Relaxed structures: P63/mmc ZrNi3(0001) on Pm-3m YAg(111)

1 cell of ZrNi3(0001) on 1 of YAg(111), with [1-210] along [10-1]; the film is strained by −2.7% and −2.7% in the plane and +2.4% along its normal. The learned potential PET-MAD placed the film on the substrate, for up to three pairs of terminations. DFT then relaxed up to 6 Å on each side of the interface, with the rest of the substrate held and the rest of the film rigid, and the same atoms of each slab alone.

The interface (6 Ag, 18 Ni, 6 Y and 6 Zr atoms), relaxed in r2SCAN+rVV10:
36
Lattice="5.1053 0 0 -2.5527 4.4213 0 0 0 38.4" pbc="T T F"
Y 5.094 0.003 7.214
Ag -0.011 2.949 8.243
Y 2.546 1.473 9.198
Ag 5.099 0.002 10.185
Y 0.001 2.947 11.278
Ag 2.553 1.474 12.336
Y 0 0 13.379
Ag -0.005 2.95 14.468
Y 2.546 1.478 15.377
Ag -2.539 4.415 16.543
Y 0.003 2.948 17.833
Ag 2.552 1.476 18.224
Zr -2.541 4.417 20.052
Ni 2.564 0.009 20.35
Ni 1.3 2.2 20.365
Ni 3.829 2.2 20.35
Ni 1.337 0.762 22.403
Ni 3.79 0.762 22.399
Ni 2.563 2.886 22.403
Zr 0.009 2.945 22.517
Ni 2.564 0.088 24.615
Ni 1.367 2.161 24.613
Ni 3.761 2.161 24.615
Zr -2.543 4.418 24.592
Ni 1.361 0.775 26.77
Ni 3.767 0.775 26.769
Zr 0.013 2.943 26.783
Ni 2.565 2.858 26.77
Zr -2.541 4.418 28.932
Ni 2.564 0.058 28.958
Ni 1.341 2.177 28.961
Ni 3.787 2.176 28.959
Ni 1.3 0.742 31.048
Ni 3.824 0.743 31.044
Ni 2.566 2.926 31.046
Zr 0.012 2.946 31.181

The strained slab of P63/mmc ZrNi3(0001) alone (18 Ni and 6 Zr atoms), relaxed in r2SCAN+rVV10:
24
Lattice="5.1053 0 0 -2.5527 4.4213 0 0 0 24" pbc="T T F"
Zr -2.542 4.418 6.543
Ni -1.256 2.212 6.658
Ni 1.279 2.212 6.657
Ni 0.011 4.407 6.658
Ni 1.343 0.77 8.735
Ni 3.781 0.768 8.733
Ni 2.56 2.877 8.735
Zr 0.008 2.946 8.789
Ni 2.563 0.083 10.929
Ni 1.362 2.164 10.928
Ni 3.764 2.164 10.929
Zr -2.544 4.419 10.899
Ni 1.36 0.775 13.082
Ni 3.766 0.776 13.081
Zr 0.011 2.944 13.095
Ni 2.564 2.859 13.082
Zr -2.542 4.418 15.243
Ni 2.562 0.059 15.269
Ni 1.339 2.178 15.272
Ni 3.786 2.176 15.27
Ni 1.299 0.742 17.359
Ni 3.823 0.744 17.355
Ni 2.564 2.927 17.358
Zr 0.01 2.946 17.493

The interface (6 Ag, 18 Ni, 6 Y and 6 Zr atoms), relaxed in r2SCAN+rVV10:
36
Lattice="5.1053 0 0 -2.5527 4.4213 0 0 0 38.4" pbc="T T F"
Ag 0.001 2.954 7.244
Y 2.552 1.475 7.963
Ag 5.102 0 9.005
Y -0.002 2.948 10.09
Ag 2.548 1.476 11.03
Y 0 0 12.125
Ag 0 2.948 13.167
Y 2.564 1.469 14.297
Ag -2.543 4.417 15.045
Y 0.004 2.947 16.226
Ag 2.562 1.472 17.907
Y -2.544 4.42 18.108
Zr -0.002 2.953 20.152
Ni 1.336 0.778 20.318
Ni 3.766 0.777 20.315
Ni 2.55 2.881 20.318
Ni 2.551 0.07 22.415
Ni 1.329 2.184 22.418
Ni 3.772 2.183 22.415
Zr -0.001 0.004 22.47
Ni 1.349 0.786 24.605
Ni 3.753 0.785 24.604
Ni 2.551 2.866 24.605
Zr -0.001 2.952 24.607
Zr -0.002 0.005 26.782
Ni 2.55 0.091 26.768
Ni 1.347 2.174 26.769
Ni 3.753 2.174 26.769
Zr -0.002 2.954 28.931
Ni 1.327 0.775 28.957
Ni 3.773 0.774 28.957
Ni 2.551 2.893 28.96
Ni 2.551 0.025 31.043
Ni 1.288 2.211 31.047
Ni 3.812 2.207 31.045
Zr -0.001 0.007 31.18
